Relaxed surfaces of O2FeLi (Cmc21)

Miller indices refer to the conventional cell with roughly a = 2.9 Å, b = 5.1 Å, c = 29.3 Å. A slab's termination, or an adsorbate's site, needn't be the most stable one. Unless it was free, the lattice is the bulk crystal's, which may come from another functional.

A (001) slab (12 Fe, 12 Li and 24 O atoms, net moment 59.9 μB), relaxed in r2SCAN with the first 34 atoms held:
48
Lattice="2.9515 0 0 0.0348 5.092 0 0 0 43.434" pbc="T T F"
Li 0.485 1.969 11.923
Li 1.979 4.515 11.923
O 1.95 1.117 13.196
O 0.492 3.663 13.196
Fe 0.468 0.268 14.326
Fe 1.961 2.814 14.326
O 0.481 1.966 15.435
O 1.974 4.512 15.435
Li 1.941 1.112 16.76
Li 0.482 3.658 16.76
O 0.458 0.262 18.033
O 1.951 2.808 18.033
Fe 0.454 1.951 19.161
Fe 1.947 4.497 19.161
O 1.955 1.12 20.278
O 0.497 3.666 20.278
Li 1.135 2.341 21.717
Li 2.628 4.887 21.717
O 0.998 0.572 23.006
O 2.491 3.118 23.006
Fe 2.484 1.423 24.136
Fe 1.025 3.969 24.136
O 1.01 2.269 25.245
O 2.503 4.815 25.245
Li 1.008 0.577 26.57
Li 2.501 3.123 26.57
O 2.494 1.429 27.843
O 1.036 3.975 27.843
Fe 1.025 2.278 28.973
Fe 2.518 4.824 28.973
O 1.013 0.58 30.082
O 2.506 3.126 30.082
Li 2.504 1.434 31.407
Li 1.046 3.98 31.407
Li 0.484 0.335 7.483
O 1.992 4.58 8.315
O 0.494 1.927 8.429
Fe 0.506 3.63 9.403
Fe 1.965 1.14 9.576
O 0.484 0.253 10.62
O 1.977 2.859 10.589
O 1.037 2.258 32.677
O 2.53 4.863 32.708
Fe 2.519 3.148 33.731
Fe 1.024 0.546 33.903
O 1.047 3.938 34.878
O 2.51 1.498 34.988
Li 1.037 2.345 35.821

A (010) slab (24 Fe, 24 Li and 48 O atoms, net moment 118.5 μB), relaxed in r2SCAN with the first 58 atoms held:
96
Lattice="2.9341 0 0 0 29.294 0 0 0 29.2685" pbc="T T F"
O 1.467 4.982 11.32
Fe 1.467 8.689 11.332
O 1.467 12.416 11.35
Fe 1.467 18.501 11.991
O 1.467 22.226 11.96
Fe 0 3.854 12.156
O 0 7.579 12.187
Li 0 11.091 12.192
O 0 14.656 12.204
O 0 19.629 12.826
Fe 0 23.336 12.814
O 0 27.063 12.797
Li 0 1.297 12.941
O 1.467 2.736 13.046
Li 1.467 6.254 13.029
O 1.467 9.819 13.04
Fe 1.467 13.526 13.052
O 1.467 17.383 13.661
Li 1.467 20.901 13.678
O 1.467 24.466 13.667
Fe 1.467 28.173 13.655
Li 0 15.944 13.767
O 0 4.982 13.881
Fe 0 8.689 13.893
O 0 12.416 13.911
O 0 0.009 14.504
O 0 22.226 14.521
Li 0 25.738 14.515
Fe 0 18.501 14.552
Fe 1.467 3.854 14.717
O 1.467 7.579 14.748
Li 1.467 11.091 14.753
O 1.467 14.656 14.765
O 1.467 19.629 15.387
Fe 1.467 23.336 15.375
O 1.467 27.063 15.358
Li 1.467 1.297 15.502
O 0 2.736 15.607
Li 0 6.254 15.59
O 0 9.819 15.601
Fe 0 13.526 15.614
O 0 17.383 16.223
Li 0 20.901 16.239
O 0 24.466 16.228
Fe 0 28.173 16.216
Li 1.467 15.944 16.328
O 1.467 4.982 16.443
Fe 1.467 8.689 16.454
O 1.467 12.416 16.472
O 1.467 0.009 17.065
Fe 1.467 18.501 17.113
O 1.467 22.226 17.082
Li 1.467 25.738 17.076
Fe 0 3.854 17.278
O 0 7.579 17.309
O 0 19.629 17.948
Fe 0 23.336 17.936
O 0 27.063 17.919
O 0 14.716 7.166
Li 0 10.968 7.555
Li 0 16.555 7.683
O 1.467 9.813 7.972
Fe 1.467 13.882 7.982
O 1.467 17.658 8.426
O 0 12.504 8.671
Fe 0 8.781 8.846
Fe 0 18.456 9.453
O 1.467 7.628 9.59
Li 1.467 11.189 9.727
O 1.467 14.659 9.741
O 1.467 19.59 10.271
O 0 9.867 10.495
Fe 0 13.551 10.491
Li 0 6.194 10.596
Li 1.467 15.985 11.099
O 0 17.379 11.104
Li 0 21.008 11.21
Li 1.467 6.361 18.058
Li 0 1.338 18.169
O 1.467 2.732 18.165
Li 1.467 20.841 18.672
O 1.467 24.514 18.774
Fe 1.467 28.198 18.778
O 0 4.943 18.998
O 0 0.012 19.528
Li 0 25.836 19.541
O 0 22.275 19.678
Fe 1.467 3.809 19.816
Fe 1.467 23.428 20.422
O 1.467 27.151 20.598
O 0 3.011 20.842
O 0 24.46 21.296
Fe 0 28.529 21.286
Li 1.467 1.908 21.586
Li 1.467 25.615 21.713
O 1.467 0.069 22.102

A (001) slab (6 Fe, 6 Li and 12 O atoms, net moment 29 μB), relaxed in r2SCAN with the first 16 atoms held:
24
Lattice="2.9341 0 0 1.467 2.5611 0 0 0 41.9953" pbc="T T F"
Li 1.467 1.4 11.923
O 2.934 2.248 13.196
Fe 2.934 0.54 14.326
O 1.467 1.394 15.435
Li 2.934 2.237 16.76
O 2.934 0.528 18.033
Fe 1.467 1.363 19.161
O 2.934 2.253 20.278
Li 1.467 2.148 21.717
O 2.934 1.15 23.006
Fe 1.467 0.301 24.136
O 1.467 2.004 25.245
Li 2.934 1.161 26.57
O 1.467 0.313 27.843
Fe 1.467 2.022 28.973
O 2.934 1.167 30.082
Li 2.934 0.538 7.446
O 1.467 1.395 8.196
Fe 2.934 2.238 9.516
O 2.934 0.557 10.582
Li 1.467 0.317 31.411
O 1.467 2.016 32.676
Fe 2.934 1.209 33.849
O 1.467 0.377 34.732

A (113) slab (30 Fe, 30 Li and 60 O atoms, net moment 147.3 μB), relaxed in r2SCAN with the first 84 atoms held:
120
Lattice="2.9515 0 0 1.4235 30.2734 0 0 0 31.369" pbc="T T F"
Fe 1.095 2.621 11.303
Li 2.571 0.083 11.515
O 1.986 21.533 11.52
Li 2.013 15.19 11.63
Fe 2.519 27.788 11.719
Li 3.469 20.087 12.021
Li 4.121 25.216 11.997
O 3.505 13.693 12.122
O 1.105 6.207 12.244
O 2.575 3.481 12.404
O 2.009 18.589 12.513
O 1.106 1.1 12.66
Fe 2.031 12.405 12.661
O 3.996 28.648 12.818
O 3.483 23.489 12.917
Fe 3.489 17.302 13.054
O 2.526 26.267 13.074
O 0.565 11.097 13.2
Fe 2.602 7.082 13.359
Fe 1.982 22.198 13.438
Li 1.115 4.547 13.565
Li 1.921 9.654 13.626
O 2.02 15.994 13.591
Fe 2.588 1.979 13.767
O 3.479 20.89 13.984
Li 2.536 29.714 13.979
Li 3.507 14.548 14.093
Fe 4.012 27.145 14.183
O 1.101 7.954 14.445
Li 2.01 19.444 14.485
Li 2.663 24.573 14.461
O 2.046 13.05 14.586
O 2.598 5.565 14.708
O 1.117 2.839 14.868
O 3.502 17.947 14.977
O 2.599 0.457 15.124
Fe 0.572 11.763 15.125
O 2.538 28.006 15.282
O 2.025 22.847 15.38
Fe 2.031 16.659 15.518
O 4.019 25.624 15.538
O 2.058 10.455 15.663
Fe 1.144 6.44 15.823
Fe 3.475 21.556 15.902
Li 2.608 3.905 16.029
Li 0.463 9.012 16.09
O 3.513 15.352 16.054
Fe 1.129 1.337 16.231
O 2.021 20.248 16.447
Li 4.029 29.072 16.442
Li 2.048 13.905 16.557
Fe 2.553 26.503 16.646
O 2.594 7.312 16.908
Li 3.504 18.802 16.948
Li 1.204 23.931 16.924
O 0.588 12.408 17.049
O 1.14 4.922 17.172
O 2.61 2.197 17.331
O 2.043 17.305 17.441
Fe 2.065 11.121 17.588
O 2.564 30.088 17.587
O 4.031 27.363 17.745
O 3.518 22.204 17.844
Fe 3.524 16.017 17.981
O 2.561 24.982 18.001
O 0.6 9.812 18.127
Fe 2.637 5.798 18.286
Fe 2.017 20.914 18.366
Li 1.15 3.263 18.492
O 2.055 14.709 18.518
Li 1.956 8.369 18.554
Fe 2.623 0.694 18.694
O 3.514 19.606 18.911
Li 2.571 28.43 18.906
Li 3.541 13.263 19.021
Fe 4.047 25.861 19.11
O 1.136 6.669 19.372
Li 2.045 18.16 19.412
O 2.081 11.766 19.513
O 2.633 4.28 19.635
O 1.152 1.554 19.795
O 3.537 16.662 19.904
Fe 0.607 10.478 20.052
O 4.057 29.446 20.051
Li 3.929 26.353 7.46
O 3.389 24.661 7.999
O 2.477 27.473 8.169
Fe 1.916 23.53 8.585
O 3.429 22.185 9.051
Fe 3.979 28.257 9.228
Li 1.094 0.864 9.519
Li 1.993 20.64 9.594
Li 2.624 25.807 9.658
O 3.48 19.182 10.04
O 2.571 1.876 10.185
O 2.517 29.336 10.175
O 1.972 24.13 10.473
Fe 2.007 18.035 10.627
O 3.987 26.86 10.621
Fe 3.436 22.803 10.982
O 3.487 16.684 11.101
Li 2.58 5.27 11.612
O 2.568 26.422 20.055
Fe 2.058 15.304 20.4
O 2.083 9.146 20.562
Fe 1.193 5.134 20.733
Li 0.522 7.723 20.98
O 3.536 14.152 20.977
Fe 1.157 0.06 21.138
Li 2.648 2.539 21.224
Li 2.076 12.672 21.433
O 2.657 6.1 21.781
O 0.604 11.105 21.965
O 2.634 0.662 22.078
O 1.205 3.743 22.174
Fe 2.074 9.762 22.453
O 0.589 8.633 23.054
Fe 2.743 4.727 23.211
Li 1.91 7.236 23.462
O 1.275 5.431 24.116
